Relaxed surfaces of CuBi (Pmma)

Miller indices refer to the conventional cell with roughly a = 5.2 Å, b = 4.2 Å, c = 8.0 Å. A slab's termination, or an adsorbate's site, needn't be the most stable one. Unless it was free, the lattice is the bulk crystal's, which may come from another functional.

A (001) slab (8 Bi and 8 Cu atoms), relaxed in r2SCAN+rVV10:
16
Lattice="4.217 0 0 0 5.12 0 0 0 27.4834" pbc="T T F"
Bi 0 3.84 7.246
Bi 2.108 1.28 7.693
Cu 2.108 3.84 9.109
Cu 0 0.002 9.718
Cu 0 2.558 9.718
Cu 2.108 1.28 10.353
Bi 2.108 3.84 11.776
Bi 0 1.28 12.22
Bi 0 3.84 15.264
Bi 2.108 1.28 15.707
Cu 2.108 3.84 17.131
Cu 0 2.562 17.765
Cu 0 5.118 17.765
Cu 2.108 1.28 18.375
Bi 2.108 3.84 19.791
Bi 0 1.28 20.237
